Relaxed structures: Sr0.5Pb0.5Ti0.25Ge0.75O3/SrHf0.25Ti0.75O3 on SrHf0.25Ti0.75O3(001)

Each layer is strained to the substrate's lattice, and an alloy is one ordered cell. In a superlattice, the layers' middles were held while the interfaces relaxed.

Bulk Sr0.5Pb0.5Ti0.25Ge0.75O3, strained in its (001) plane, started from a⁻a⁻c⁻ tilts (Sr0.5Pb0.5Ti0.25Ge0.75O3), relaxed in r2SCAN:
{"group": "P-1", "cell": {"a": 5.588, "b": 5.588, "c": 7.539, "alpha": 90.0, "beta": 90.0, "gamma": 90.0}, "sites": [["Ge", "1b", 0, 0, 0.5], ["Ge", "1e", 0.5, 0.5, 0], ["Ge", "1h", 0.5, 0.5, 0.5], ["O", "2i", 0.0004, 0.9998, 0.7439], ["O", "2i", 0.253, 0.7524, 0.4996], ["O", "2i", 0.253, 0.2476, 0.4999], ["O", "2i", 0.2578, 0.2511, 0], ["O", "2i", 0.2578, 0.749, 0.0003], ["O", "2i", 0.4995, 0.5004, 0.7474], ["Pb", "2i", 0, 0.4999, 0.7453], ["Sr", "2i", 0.4999, 0.9999, 0.7478], ["Ti", "1a", 0, 0, 0]]}

A superlattice of the two layers (8 Ge, 3 Hf, 72 O, 6 Pb, 18 Sr and 13 Ti atoms), relaxed in r2SCAN:
120
Lattice="5.588 0 0 0 5.588 0 0.0084 -0.0551 46.5416" pbc="T T T"
Sr 2.775 0.05 1.874
O 2.792 2.768 1.911
Pb 5.503 2.926 1.933
O 0.044 5.55 1.911
O 4.195 1.371 3.747
O 4.187 4.188 3.722
Ge 5.585 0.055 3.751
O 1.436 1.362 3.788
Ge 2.747 2.811 3.76
O 1.419 4.191 3.768
Sr 2.789 0.007 5.63
O 2.846 2.799 5.627
Pb 5.53 2.831 5.616
O 5.576 5.566 5.601
Ti 5.588 0 7.539
O 1.441 1.403 7.539
O 4.147 1.403 7.54
Ge 2.794 2.794 7.539
O 1.441 4.185 7.538
O 4.147 4.185 7.54
Sr 2.794 0 9.441
O 2.793 2.794 9.444
O 5.589 0 9.47
Pb 5.588 2.794 9.46
Ge 5.588 0 11.309
O 1.414 1.384 11.31
O 4.174 1.384 11.308
Ge 2.794 2.794 11.309
O 1.414 4.204 11.31
O 4.174 4.204 11.308
O 5.587 0 13.147
Sr 2.794 0 13.177
O 2.795 2.794 13.174
Pb 5.588 2.794 13.158
Ti 5.588 -0.017 15.077
O 1.431 1.415 15.076
O 4.134 1.404 15.081
Ge 2.815 2.788 15.076
O 1.434 4.19 15.07
O 4.136 4.191 15.078
O 0.003 0.006 16.996
Sr 2.804 0.001 16.972
Pb 0.123 2.764 16.985
O 2.708 2.8 16.988
Ge 0.01 -0.017 18.836
O 4.158 1.391 18.815
O 4.13 4.24 18.822
O 1.378 1.372 18.865
Ge 2.891 2.799 18.853
O 1.367 4.2 18.86
Sr 2.814 0.002 20.694
O 5.535 0.006 20.663
Pb 0.171 2.766 20.652
O 2.758 2.789 20.696
Hf 0.004 -0.007 22.718
O 1.225 1.635 22.74
O 1.643 4.357 22.721
O 3.923 1.213 22.788
Ti 2.816 2.789 22.787
O 4.32 3.962 22.842
O 2.722 2.756 24.733
O 0.073 -0.029 24.775
Sr 2.792 0.012 24.764
Sr 0.02 2.813 24.769
O 4.267 1.424 26.646
O 4.115 4.21 26.638
Ti 0.01 0.078 26.688
Ti 2.802 2.866 26.711
O 1.344 4.076 26.747
O 1.459 1.287 26.758
Sr 2.806 0.028 28.616
Sr 5.587 2.821 28.615
O 5.492 5.531 28.614
O 2.887 2.755 28.662
O 1.202 1.655 30.59
O 1.679 4.369 30.592
Hf 5.591 -0.021 30.659
O 3.915 1.177 30.727
Ti 2.797 2.773 30.659
O 4.393 3.891 30.729
O 0.109 -0.022 32.708
Sr 2.792 -0.039 32.712
Sr 0.011 2.759 32.712
O 2.7 2.775 32.663
Ti 5.592 -0.03 34.63
O 4.248 1.421 34.562
Ti 2.798 2.764 34.63
O 4.141 4.214 34.563
O 1.455 1.315 34.697
O 1.349 4.107 34.698
Sr 2.805 -0.02 36.548
Sr 5.586 2.77 36.547
O 5.488 -0.038 36.552
O 2.897 2.754 36.596
O 1.203 1.64 38.535
O 1.682 4.351 38.544
Hf 5.593 -0.04 38.613
Ti 2.802 2.751 38.593
O 3.91 1.155 38.664
O 4.397 3.869 38.673
O 2.721 2.761 40.612
O 0.096 -0.007 40.663
Sr 5.594 2.718 40.672
Sr 2.791 5.506 40.668
O 4.237 1.417 42.547
O 4.168 4.212 42.527
O 1.454 1.34 42.645
Ti 2.784 2.688 42.557
O 1.365 4.128 42.626
Ti 5.579 5.483 42.604
Sr 2.792 -0.041 44.535
O 2.868 2.762 44.533
O 5.539 5.523 44.537
Sr 5.578 2.762 44.552
O 1.406 1.31 46.399
O 1.444 4.132 46.423
Ti 5.577 0.048 46.475
O 4.178 1.274 46.467
Ti 2.777 2.826 46.459
O 4.216 4.093 46.498
